Relaxed structures: P42/mnm SnO2(110) on I41/amd LuVO4(100)

2 cells of SnO2(110) on 1 of LuVO4(100), with [001] along [001]; the film is strained by +3.4% and −3.4% in the plane and +0.5% along its normal. The learned potential PET-MAD placed the film on the substrate, for up to three pairs of terminations. DFT then relaxed up to 6 Å on each side of the interface, with the rest of the substrate held and the rest of the film rigid, and the same atoms of each slab alone.

The interface (12 Lu, 96 O, 24 Sn and 12 V atoms), relaxed in r2SCAN+rVV10:
144
Lattice="6.1948 0 0 0 6.9453 0 0 0 53.76" pbc="T T F"
O 5.841 0.002 6.68
O 5.006 3.467 6.68
O 3.526 1.289 7.812
O 1.124 2.176 7.809
O 1.127 4.762 7.807
O 3.53 5.65 7.808
V 6.175 3.471 7.855
V 4.675 6.943 7.857
Lu 3.127 3.471 8.015
Lu 1.526 6.943 8.015
O 5.135 3.471 9.241
O 5.713 6.94 9.243
O 2.656 3.472 10.136
O 1.995 6.941 10.138
V 3.088 -0.001 11.449
Lu 6.176 0.002 11.418
O 4.177 1.303 11.447
O 0.476 2.168 11.446
V 1.562 3.473 11.447
Lu 4.672 3.473 11.416
O 0.471 4.775 11.448
O 4.173 5.638 11.452
O 2.002 0 12.756
O 2.644 3.473 12.756
O 5.741 0 13.609
O 5.1 3.473 13.609
Lu 1.549 0 14.919
V 4.646 0 14.919
O 3.551 1.31 14.919
O 1.095 2.163 14.919
V 0 3.473 14.919
Lu 3.097 3.473 14.919
O 1.095 4.782 14.919
O 3.551 5.636 14.919
O 5.741 0 16.228
O 5.1 3.473 16.228
O 2.002 0 17.082
O 2.644 3.473 17.082
Lu 0 0 18.391
V 3.097 0 18.391
O 4.192 1.31 18.391
O 0.454 2.163 18.391
V 1.549 3.473 18.391
Lu 4.646 3.473 18.391
O 0.454 4.782 18.391
O 4.192 5.636 18.391
O 2.002 0 19.701
O 2.644 3.473 19.701
O 5.741 0 20.554
O 5.1 3.473 20.554
V 4.636 0.008 21.844
O 3.539 1.319 21.847
Lu 1.556 0.009 21.909
O 1.097 2.189 21.911
Lu 3.063 3.481 21.891
V 6.181 3.482 21.856
O 1.098 4.774 21.9
O 3.536 5.644 21.857
O 5.764 0.011 23.111
O 5.027 3.493 23.112
O 1.968 0.037 24.079
O 2.582 3.506 24.323
O 4.08 1.41 24.935
O 4.064 5.604 24.962
Lu 4.659 3.512 25.23
V 3.165 0.043 25.345
Lu 6.181 0.046 25.264
O 0.352 2.239 25.319
O 0.35 4.797 25.302
V 1.411 3.52 25.533
O 1.887 0.055 26.631
O 4.846 0.054 26.835
O 1.907 3.532 27.266
O 4.907 3.53 27.409
Sn 1.856 0.059 28.717
O 0.329 1.439 28.737
Sn 0.272 3.533 28.735
O 0.328 5.625 28.74
Sn 4.938 0.06 28.758
O 3.366 1.445 28.816
Sn 3.416 3.533 28.79
O 3.367 5.62 28.823
O 1.826 3.532 30.029
O 4.962 3.534 30.093
O 1.837 0.063 30.815
O 4.949 0.063 30.818
Sn 0.3 0.065 32.141
Sn 3.389 0.065 32.13
O 0.299 2.184 32.141
O 3.39 2.186 32.129
Sn 1.842 3.537 32.132
Sn 4.944 3.537 32.15
O 0.299 4.889 32.141
O 3.39 4.888 32.127
O 1.844 0.069 33.465
O 4.941 0.069 33.465
O 1.844 3.539 34.209
O 4.941 3.539 34.209
Sn 1.845 0.068 35.525
Sn 4.942 0.068 35.525
O 0.296 1.418 35.527
O 3.394 1.418 35.527
Sn 0.295 3.54 35.526
Sn 3.393 3.54 35.526
O 0.296 5.662 35.525
O 3.393 5.662 35.525
O 1.844 3.541 36.842
O 4.941 3.541 36.842
O 1.844 0.067 37.586
O 4.941 0.067 37.586
Sn 0.295 0.068 38.903
Sn 3.393 0.068 38.903
O 0.296 2.19 38.902
O 3.393 2.19 38.902
Sn 1.845 3.54 38.902
Sn 4.942 3.54 38.902
O 0.296 4.891 38.904
O 3.394 4.891 38.904
O 1.844 0.069 40.219
O 4.941 0.069 40.219
O 1.844 3.539 40.963
O 4.941 3.539 40.963
Sn 0.295 3.537 42.247
Sn 3.393 3.537 42.247
Sn 1.844 0.064 42.334
Sn 4.941 0.064 42.334
O 0.295 1.43 42.289
O 3.393 1.43 42.289
O 0.295 5.644 42.287
O 3.393 5.644 42.287
O 1.844 3.538 43.585
O 4.941 3.538 43.585
O 1.845 0.064 44.398
O 4.942 0.064 44.398
Sn 1.843 3.534 45.593
Sn 4.941 3.534 45.593
Sn 0.294 0.063 45.844
Sn 3.392 0.063 45.844
O 0.296 2.247 45.849
O 3.393 2.247 45.849
O 0.295 4.822 45.852
O 3.393 4.822 45.852
O 1.843 0.065 47.048
O 4.94 0.065 47.048

The strained slab of P42/mnm SnO2(110) alone (48 O and 24 Sn atoms), relaxed in r2SCAN+rVV10:
72
Lattice="6.1948 0 0 0 6.9453 0 0 0 33.6" pbc="T T F"
O 1.835 3.56 6.969
O 4.932 3.56 6.969
O 0.287 1.375 8.178
O 3.384 1.375 8.178
Sn 0.286 3.56 8.171
Sn 3.384 3.56 8.171
O 0.286 5.744 8.179
O 3.384 5.744 8.179
Sn 1.835 0.087 8.425
Sn 4.933 0.087 8.425
O 1.835 3.561 9.623
O 4.933 3.561 9.623
O 1.835 0.088 10.427
O 4.933 0.088 10.427
O 0.287 2.193 11.729
O 3.385 2.193 11.729
Sn 1.836 3.561 11.677
Sn 4.933 3.561 11.677
O 0.287 4.93 11.729
O 3.385 4.93 11.729
Sn 0.287 0.089 11.767
Sn 3.384 0.089 11.767
O 1.835 0.09 13.051
O 4.933 0.09 13.051
O 1.835 3.561 13.795
O 4.933 3.561 13.795
Sn 1.836 0.09 15.111
Sn 4.933 0.09 15.111
O 0.288 1.44 15.113
O 3.385 1.44 15.113
Sn 0.287 3.562 15.111
Sn 3.384 3.562 15.111
O 0.287 5.684 15.111
O 3.384 5.684 15.111
O 1.835 3.563 16.428
O 4.933 3.563 16.428
O 1.835 0.089 17.172
O 4.933 0.089 17.172
Sn 0.287 0.09 18.488
Sn 3.384 0.09 18.488
O 0.287 2.212 18.488
O 3.384 2.212 18.488
Sn 1.836 3.562 18.488
Sn 4.933 3.562 18.488
O 0.288 4.913 18.49
O 3.385 4.913 18.49
O 1.835 0.09 19.805
O 4.933 0.09 19.805
O 1.835 3.561 20.549
O 4.933 3.561 20.549
Sn 0.286 3.559 21.833
Sn 3.384 3.559 21.833
Sn 1.835 0.086 21.921
Sn 4.932 0.086 21.921
O 0.287 1.452 21.875
O 3.384 1.452 21.875
O 0.286 5.666 21.873
O 3.384 5.666 21.873
O 1.835 3.56 23.171
O 4.933 3.56 23.171
O 1.836 0.086 23.984
O 4.933 0.086 23.984
Sn 1.835 3.556 25.178
Sn 4.932 3.556 25.178
Sn 0.286 0.085 25.43
Sn 3.383 0.085 25.43
O 0.287 2.269 25.435
O 3.384 2.269 25.435
O 0.286 4.844 25.438
O 3.384 4.844 25.438
O 1.834 0.087 26.634
O 4.931 0.087 26.634
